Relaxed structures from a DFT study of Mn on Nb's site at the top of the slip by 1/2[1-11] on (110) in Nb (Im-3m)

They can include metastable forms and reference structures, such as a clean host or a free molecule. Learned potentials proposed many of the starting structures, and made any amorphous part.

A guest at one site (MnNb107, net moment 1.9 μB), relaxed in r2SCAN with the slip held:
108
Lattice="7.6295 -5.3949 0 1.9074 10.7897 0 -1.4305 0 21.1812" pbc="T T T"
Nb 5.718 -4.047 1.079
Nb 1.905 -1.354 1.079
Nb 4.768 -1.348 1.081
Nb 7.631 -1.344 1.078
Mn 0.954 1.35 1.082
Nb 3.819 1.351 1.078
Nb 6.679 1.354 1.081
Nb 2.839 4.014 1.08
Nb 5.723 4.046 1.079
Nb 8.605 4.077 1.08
Nb 1.907 6.743 1.079
Nb 4.765 6.738 1.081
Nb 3.816 -2.693 3.408
Nb 6.695 -2.712 3.39
Nb -0.002 0 3.419
Nb 2.84 0.015 3.391
Nb 5.72 -0.004 3.408
Nb 1.909 2.697 3.422
Nb 4.768 2.697 3.415
Nb 7.638 2.707 3.414
Nb 0.953 5.391 3.417
Nb 3.807 5.384 3.413
Nb 6.679 5.397 3.416
Nb 2.86 8.095 3.418
Nb 5.727 -4.044 5.721
Nb 7.629 -1.354 5.721
Nb 1.907 -1.344 5.722
Nb 4.768 -1.349 5.74
Nb 0.952 1.349 5.728
Nb 3.811 1.349 5.719
Nb 6.675 1.349 5.729
Nb 5.723 4.047 5.736
Nb 8.581 4.043 5.742
Nb 2.864 4.05 5.742
Nb 1.907 6.742 5.736
Nb 4.77 6.743 5.73
Nb 3.815 -2.695 8.078
Nb 6.679 -2.699 8.079
Nb 0 -0.003 8.083
Nb 2.859 0.003 8.077
Nb 5.72 -0.002 8.077
Nb 1.908 2.701 8.081
Nb 4.768 2.696 8.08
Nb 7.629 2.699 8.08
Nb 0.948 5.397 8.079
Nb 3.815 5.394 8.08
Nb 6.677 5.394 8.08
Nb 2.866 8.09 8.079
Nb 5.245 -2.696 10.583
Nb 1.432 -0.002 10.585
Nb 4.29 -0.001 10.584
Nb 7.151 0.002 10.582
Nb 0.475 2.699 10.585
Nb 3.339 2.696 10.585
Nb 6.199 2.699 10.585
Nb 2.385 5.395 10.583
Nb 5.246 5.395 10.586
Nb 8.107 5.395 10.587
Nb 1.431 8.092 10.584
Nb 4.293 8.09 10.583
Nb 3.337 -1.348 12.935
Nb 6.198 -1.348 12.931
Nb -0.477 1.349 12.936
Nb 2.383 1.35 12.931
Nb 5.242 1.347 12.933
Nb 1.43 4.047 12.932
Nb 4.292 4.046 12.932
Nb 7.154 4.045 12.934
Nb 0.477 6.742 12.931
Nb 3.341 6.746 12.934
Nb 6.201 6.743 12.932
Nb 2.384 9.44 12.932
Nb 5.248 -2.699 15.254
Nb 1.43 0 15.254
Nb 4.291 0.001 15.255
Nb 7.149 0.001 15.253
Nb 0.479 2.7 15.251
Nb 3.337 2.697 15.253
Nb 6.199 2.7 15.253
Nb 2.383 5.393 15.253
Nb 5.245 5.397 15.254
Nb 8.106 5.392 15.253
Nb 1.432 8.091 15.254
Nb 4.292 8.091 15.256
Nb 6.199 -1.352 17.611
Nb 3.339 -1.349 17.59
Nb -0.474 1.348 17.603
Nb 2.378 1.346 17.612
Nb 5.242 1.35 17.601
Nb 1.433 4.05 17.588
Nb 4.289 4.047 17.596
Nb 7.149 4.042 17.589
Nb 0.475 6.743 17.595
Nb 3.339 6.745 17.6
Nb 6.206 6.746 17.611
Nb 2.386 9.445 17.611
Nb 4.289 -0.003 19.942
Nb 7.152 -0.003 19.931
Nb 0.479 2.696 19.928
Nb 3.335 2.696 19.932
Nb 6.205 2.708 19.936
Nb 2.378 5.386 19.935
Nb 5.248 5.397 19.932
Nb 8.105 5.394 19.926
Nb 1.43 8.095 19.93
Nb 4.293 8.096 19.943
Nb 5.267 -2.711 19.959
Nb 1.41 0.013 19.961

A guest at one site (MnNb107, net moment 2.1 μB), relaxed in r2SCAN with the slip held:
108
Lattice="7.6295 -5.3949 0 1.9074 10.7897 0 -1.4305 0 21.1812" pbc="T T T"
Nb 5.722 -4.047 1.08
Nb 4.769 -1.352 1.081
Nb 1.912 -1.349 1.081
Nb 7.625 -1.349 1.086
Nb 3.817 1.347 1.085
Nb 6.676 1.349 1.092
Nb 0.956 1.351 1.079
Nb 2.857 4.047 1.091
Nb 5.719 4.049 1.089
Nb 8.585 4.046 1.084
Nb 1.909 6.743 1.092
Nb 4.768 6.744 1.086
Nb 3.818 -2.7 3.42
Nb 6.679 -2.704 3.438
Nb 0.004 -0.001 3.421
Nb 2.865 0.001 3.434
Nb 5.725 -0.008 3.437
Nb 1.909 2.708 3.422
Nb 4.765 2.7 3.433
Nb 7.623 2.69 3.423
Nb 0.95 5.397 3.437
Nb 3.809 5.404 3.439
Nb 6.677 5.392 3.435
Nb 2.862 8.096 3.439
Nb 0.976 1.342 5.731
Nb 8.565 4.051 5.73
Nb 5.735 -4.045 5.755
Nb 1.903 -1.355 5.754
Nb 4.782 -1.352 5.756
Nb 7.633 -1.351 5.766
Nb 3.827 1.346 5.751
Nb 6.68 1.361 5.764
Nb 2.849 4.04 5.762
Nb 5.704 4.051 5.754
Nb 1.9 6.748 5.767
Nb 4.76 6.744 5.76
Mn 0.003 -0.008 7.94
Nb 3.819 -2.697 8.079
Nb 6.708 -2.743 8.106
Nb 2.874 -0.04 8.066
Nb 5.746 -0.008 8.115
Nb 1.894 2.629 8.096
Nb 4.766 2.701 8.096
Nb 7.642 2.765 8.095
Nb 0.949 5.396 8.121
Nb 3.785 5.411 8.117
Nb 6.668 5.432 8.068
Nb 2.832 8.137 8.101
Nb 1.392 0.025 10.483
Nb 8.149 5.375 10.483
Nb 5.247 -2.695 10.566
Nb 4.261 0.012 10.579
Nb 7.141 0.001 10.616
Nb 0.47 2.74 10.609
Nb 3.334 2.716 10.593
Nb 6.208 2.679 10.592
Nb 2.392 5.39 10.617
Nb 5.276 5.382 10.578
Nb 1.436 8.049 10.606
Nb 4.287 8.091 10.564
Nb 6.189 -1.352 12.932
Nb 3.328 -1.347 12.913
Nb -0.482 1.337 12.895
Nb 2.377 1.344 12.914
Nb 5.238 1.35 12.935
Nb 1.433 4.044 12.943
Nb 4.304 4.045 12.934
Nb 7.159 4.05 12.912
Nb 0.477 6.744 12.944
Nb 3.347 6.747 12.931
Nb 6.206 6.743 12.913
Nb 2.386 9.453 12.895
Nb 5.244 -2.7 15.233
Nb 1.427 0.005 15.231
Nb 4.286 0.002 15.24
Nb 0.479 2.696 15.242
Nb 5.251 5.392 15.239
Nb 8.11 5.392 15.229
Nb 1.43 8.094 15.242
Nb 4.287 8.095 15.232
Nb 7.148 -0.002 15.256
Nb 3.343 2.697 15.255
Nb 6.199 2.698 15.253
Nb 2.387 5.394 15.256
Nb 3.336 -1.347 17.579
Nb 6.195 -1.346 17.59
Nb -0.476 1.35 17.582
Nb 5.244 1.35 17.598
Nb 2.383 1.352 17.591
Nb 1.428 4.047 17.597
Nb 4.294 4.045 17.599
Nb 7.154 4.042 17.591
Nb 0.477 6.743 17.597
Nb 3.34 6.743 17.591
Nb 6.202 6.74 17.581
Nb 2.385 9.44 17.58
Nb 5.245 -2.699 19.918
Nb 1.431 -0.001 19.92
Nb 4.287 -0.003 19.93
Nb 7.148 0.002 19.933
Nb 0.475 2.699 19.928
Nb 3.337 2.698 19.935
Nb 6.2 2.698 19.935
Nb 2.383 5.399 19.934
Nb 5.248 5.394 19.927
Nb 8.111 5.393 19.921
Nb 1.433 8.093 19.927
Nb 4.293 8.091 19.921

A guest at one site (MnNb107, net moment 2.1 μB), relaxed in r2SCAN with the slip held:
108
Lattice="7.6295 -5.3949 0 1.9074 10.7897 0 -1.4305 0 21.1812" pbc="T T T"
Nb 5.729 -4.047 1.101
Nb 7.629 -1.353 1.097
Nb 1.91 -1.344 1.101
Nb 4.768 -1.349 1.078
Nb 0.956 1.349 1.089
Nb 3.807 1.349 1.099
Nb 6.672 1.348 1.087
Nb 5.72 4.047 1.084
Nb 8.58 4.039 1.075
Nb 2.863 4.053 1.074
Nb 1.908 6.743 1.081
Nb 4.771 6.745 1.088
Nb 3.817 -2.695 3.437
Nb -0.004 -0.002 3.416
Nb 5.721 -0.002 3.435
Nb 1.909 2.699 3.415
Nb 4.766 2.7 3.428
Nb 7.638 2.708 3.432
Nb 0.955 5.39 3.426
Nb 3.808 5.386 3.43
Nb 6.678 5.392 3.429
Nb 2.861 8.097 3.428
Nb 6.7 -2.716 3.453
Nb 2.837 0.019 3.455
Nb 5.719 -4.048 5.745
Nb 7.633 -1.35 5.739
Nb 1.903 -1.348 5.741
Nb 4.768 -1.348 5.738
Mn 0.957 1.351 5.728
Nb 3.817 1.351 5.742
Nb 6.683 1.351 5.74
Nb 2.837 4.011 5.745
Nb 5.722 4.046 5.743
Nb 8.607 4.079 5.747
Nb 1.908 6.743 5.735
Nb 4.761 6.741 5.742
Nb 3.818 -2.682 8.067
Nb 6.703 -2.712 8.055
Nb 0.004 -0.022 8.079
Nb 2.833 0.014 8.055
Nb 5.721 -0.013 8.064
Nb 1.904 2.717 8.083
Nb 4.765 2.696 8.083
Nb 7.635 2.699 8.075
Nb 0.956 5.393 8.083
Nb 3.808 5.394 8.077
Nb 6.679 5.398 8.084
Nb 2.859 8.092 8.082
Nb 5.246 -2.695 10.571
Nb 1.43 -0.01 10.567
Nb 4.29 0.001 10.567
Nb 7.143 0.012 10.578
Nb 0.473 2.706 10.57
Nb 3.339 2.692 10.589
Nb 6.198 2.705 10.583
Nb 2.385 5.387 10.585
Nb 5.25 5.391 10.582
Nb 8.107 5.4 10.588
Nb 1.431 8.095 10.584
Nb 4.301 8.081 10.578
Nb 3.339 -1.349 12.924
Nb 6.195 -1.345 12.925
Nb 2.381 1.344 12.927
Nb 5.24 1.349 12.928
Nb -0.477 1.353 12.926
Nb 1.428 4.046 12.922
Nb 4.292 4.049 12.932
Nb 7.156 4.044 12.931
Nb 0.476 6.742 12.926
Nb 3.342 6.742 12.927
Nb 6.203 6.745 12.93
Nb 2.387 9.438 12.925
Nb 5.245 -2.696 15.246
Nb 1.431 -0.003 15.245
Nb 4.289 -0.001 15.245
Nb 7.149 0.004 15.243
Nb 0.475 2.7 15.244
Nb 3.337 2.699 15.246
Nb 6.198 2.699 15.247
Nb 2.383 5.395 15.244
Nb 5.248 5.395 15.25
Nb 8.11 5.394 15.246
Nb 1.432 8.089 15.247
Nb 4.295 8.09 15.246
Nb 3.338 -1.348 17.598
Nb 6.197 -1.347 17.588
Nb -0.477 1.347 17.594
Nb 5.241 1.347 17.594
Nb 2.382 1.352 17.589
Nb 1.428 4.049 17.59
Nb 4.29 4.047 17.593
Nb 7.156 4.044 17.594
Nb 0.477 6.742 17.59
Nb 3.342 6.746 17.596
Nb 6.201 6.743 17.594
Nb 2.387 9.437 17.592
Nb 5.248 -2.701 19.932
Nb 1.431 0.001 19.931
Nb 4.29 0 19.936
Nb 7.149 0 19.929
Nb 0.477 2.701 19.926
Nb 3.335 2.699 19.93
Nb 6.197 2.697 19.931
Nb 2.383 5.396 19.929
Nb 5.247 5.396 19.932
Nb 8.107 5.39 19.929
Nb 1.432 8.092 19.932
Nb 4.295 8.093 19.938

A guest at one site (MnNb107, net moment 1.9 μB), relaxed in r2SCAN with the slip held:
108
Lattice="7.6295 -5.3949 0 1.9074 10.7897 0 -1.4305 0 21.1812" pbc="T T T"
Nb 5.746 -4.061 1.111
Nb 4.768 -1.353 1.095
Nb 7.63 -1.351 1.085
Nb 1.886 -1.336 1.112
Nb 0.956 1.348 1.082
Nb 3.814 1.346 1.087
Nb 6.683 1.361 1.09
Nb 2.853 4.036 1.089
Nb 5.721 4.048 1.088
Nb 8.579 4.046 1.081
Nb 1.907 6.747 1.087
Nb 4.771 6.748 1.095
Nb 3.816 -2.698 3.421
Nb 6.683 -2.698 3.421
Mn -0.001 -0.002 3.42
Nb 2.862 0.002 3.419
Nb 5.726 0.002 3.423
Nb 1.889 2.669 3.423
Nb 4.768 2.697 3.426
Nb 7.647 2.727 3.424
Nb 0.953 5.396 3.423
Nb 3.81 5.393 3.422
Nb 6.675 5.392 3.42
Nb 2.856 8.094 3.421
Nb 5.743 -4.062 5.707
Nb 4.772 -1.354 5.723
Nb 7.632 -1.354 5.736
Nb 1.887 -1.334 5.709
Nb 0.958 1.348 5.735
Nb 3.814 1.346 5.735
Nb 6.682 1.358 5.732
Nb 2.852 4.037 5.732
Nb 5.722 4.049 5.734
Nb 8.581 4.048 5.736
Nb 4.766 6.748 5.722
Nb 1.905 6.751 5.736
Nb 3.814 -2.697 8.082
Nb 6.678 -2.704 8.067
Nb 0.001 -0.001 8.071
Nb 2.859 -0.004 8.062
Nb 5.724 -0.004 8.077
Nb 1.914 2.695 8.089
Nb 4.77 2.697 8.081
Nb 7.623 2.702 8.089
Nb 0.954 5.395 8.082
Nb 3.814 5.399 8.077
Nb 6.678 5.4 8.062
Nb 2.856 8.096 8.067
Nb 5.246 -2.697 10.577
Nb 1.429 0.002 10.579
Nb 4.287 0.002 10.576
Nb 7.15 -0.002 10.584
Nb 0.473 2.699 10.582
Nb 3.338 2.701 10.584
Nb 6.201 2.693 10.584
Nb 2.385 5.396 10.583
Nb 5.249 5.392 10.577
Nb 8.107 5.394 10.578
Nb 1.435 8.093 10.583
Nb 4.291 8.091 10.575
Nb 3.337 -1.349 12.928
Nb 6.197 -1.348 12.929
Nb -0.479 1.348 12.929
Nb 2.384 1.348 12.928
Nb 5.245 1.349 12.929
Nb 1.431 4.045 12.931
Nb 4.291 4.047 12.93
Nb 7.154 4.046 12.93
Nb 0.478 6.742 12.932
Nb 3.34 6.745 12.928
Nb 6.198 6.744 12.929
Nb 2.386 9.441 12.928
Nb 5.244 -2.696 15.248
Nb 1.43 0.001 15.247
Nb 4.288 -0.001 15.25
Nb 0.476 2.699 15.249
Nb 3.338 2.698 15.249
Nb 5.247 5.394 15.248
Nb 8.108 5.395 15.25
Nb 1.432 8.091 15.248
Nb 7.151 0 15.25
Nb 6.201 2.697 15.251
Nb 2.386 5.395 15.252
Nb 4.292 8.092 15.251
Nb 3.337 -1.348 17.599
Nb 6.196 -1.349 17.598
Nb 2.384 1.346 17.597
Nb -0.476 1.35 17.593
Nb 5.246 1.351 17.599
Nb 1.429 4.044 17.599
Nb 4.293 4.049 17.598
Nb 7.153 4.046 17.596
Nb 0.479 6.743 17.598
Nb 3.338 6.743 17.6
Nb 6.2 6.744 17.596
Nb 2.384 9.44 17.597
Nb 5.247 -2.703 19.946
Nb 1.426 -0.003 19.946
Nb 4.29 0 19.937
Nb 7.151 0.001 19.931
Nb 0.48 2.699 19.924
Nb 3.337 2.697 19.93
Nb 6.195 2.697 19.923
Nb 2.384 5.395 19.937
Nb 5.251 5.397 19.946
Nb 8.108 5.394 19.937
Nb 1.432 8.097 19.946
Nb 4.292 8.092 19.926

A guest at one site (MnNb107, net moment 1.9 μB), relaxed in r2SCAN with the slip held:
108
Lattice="7.6295 -5.3949 0 1.9074 10.7897 0 -1.4305 0 21.1812" pbc="T T T"
Nb 4.747 -1.334 1.047
Nb 0.977 1.335 1.044
Nb 5.725 -4.041 1.065
Nb 7.627 -1.354 1.063
Nb 1.905 -1.348 1.078
Nb 3.819 1.349 1.08
Nb 6.675 1.347 1.074
Nb 2.861 4.044 1.074
Nb 5.714 4.035 1.07
Nb 8.583 4.047 1.074
Nb 4.768 6.747 1.076
Nb 1.914 6.753 1.071
Nb 3.814 -2.692 3.405
Nb 6.676 -2.698 3.424
Nb 0.006 0.002 3.403
Nb 2.86 0 3.411
Nb 5.716 -0.002 3.403
Nb 1.907 2.693 3.403
Nb 4.771 2.7 3.425
Nb 7.631 2.697 3.419
Nb 0.952 5.394 3.413
Nb 3.815 5.395 3.418
Nb 6.678 5.395 3.414
Nb 2.859 8.091 3.425
Nb 5.722 -4.047 5.734
Nb 1.907 -1.349 5.737
Nb 4.767 -1.349 5.733
Nb 7.629 -1.349 5.731
Nb 0.954 1.349 5.733
Nb 3.815 1.349 5.736
Nb 6.675 1.346 5.734
Nb 2.859 4.047 5.733
Nb 5.722 4.045 5.733
Nb 8.583 4.047 5.735
Nb 1.908 6.745 5.735
Nb 4.772 6.745 5.735
Nb 3.815 -2.698 8.085
Nb 6.676 -2.699 8.081
Nb 0.002 -0.001 8.085
Nb 2.861 0.002 8.083
Nb 5.721 0 8.083
Nb 1.907 2.7 8.083
Nb 4.767 2.697 8.082
Nb 7.629 2.696 8.085
Nb 0.952 5.394 8.081
Nb 3.816 5.395 8.084
Nb 6.678 5.395 8.084
Nb 2.861 8.092 8.083
Nb 5.245 -2.696 10.59
Nb 1.431 -0.002 10.588
Nb 4.29 0.001 10.586
Nb 7.15 0 10.587
Nb 0.476 2.698 10.586
Nb 3.338 2.698 10.588
Nb 6.199 2.699 10.586
Nb 2.383 5.395 10.587
Nb 5.247 5.396 10.59
Nb 8.107 5.394 10.588
Nb 1.432 8.093 10.589
Nb 4.292 8.09 10.588
Nb 3.337 -1.349 12.938
Nb 6.199 -1.348 12.937
Nb -0.476 1.349 12.938
Nb 2.385 1.349 12.934
Nb 5.245 1.348 12.935
Nb 1.427 4.045 12.936
Nb 4.291 4.044 12.936
Nb 7.153 4.048 12.937
Nb 0.477 6.745 12.938
Nb 3.34 6.743 12.938
Nb 6.2 6.744 12.94
Nb 2.384 9.441 12.935
Nb 5.245 -2.696 15.247
Nb 3.34 2.699 15.246
Nb 1.428 8.089 15.246
Nb 1.431 0 15.26
Nb 4.286 -0.002 15.268
Nb 7.151 0 15.257
Nb 0.478 2.692 15.266
Nb 6.198 2.698 15.252
Nb 2.384 5.394 15.252
Nb 5.247 5.396 15.258
Nb 8.112 5.396 15.268
Nb 4.292 8.097 15.268
Nb 6.196 -1.353 17.606
Nb 3.315 -1.335 17.627
Nb -0.455 1.334 17.624
Nb 2.387 1.348 17.593
Nb 5.245 1.348 17.597
Nb 1.431 4.043 17.595
Nb 4.285 4.036 17.6
Nb 7.153 4.048 17.597
Nb 3.338 6.746 17.597
Nb 6.202 6.749 17.608
Nb 0.485 6.755 17.601
Nb 2.38 9.44 17.591
Nb 5.245 -2.697 19.926
Mn 1.431 0 19.926
Nb 4.298 0.003 19.926
Nb 7.157 0.002 19.925
Nb 0.482 2.703 19.925
Nb 3.317 2.666 19.925
Nb 6.199 2.697 19.926
Nb 2.384 5.395 19.926
Nb 5.241 5.393 19.928
Nb 8.1 5.392 19.926
Nb 1.451 8.124 19.927
Nb 4.287 8.087 19.927
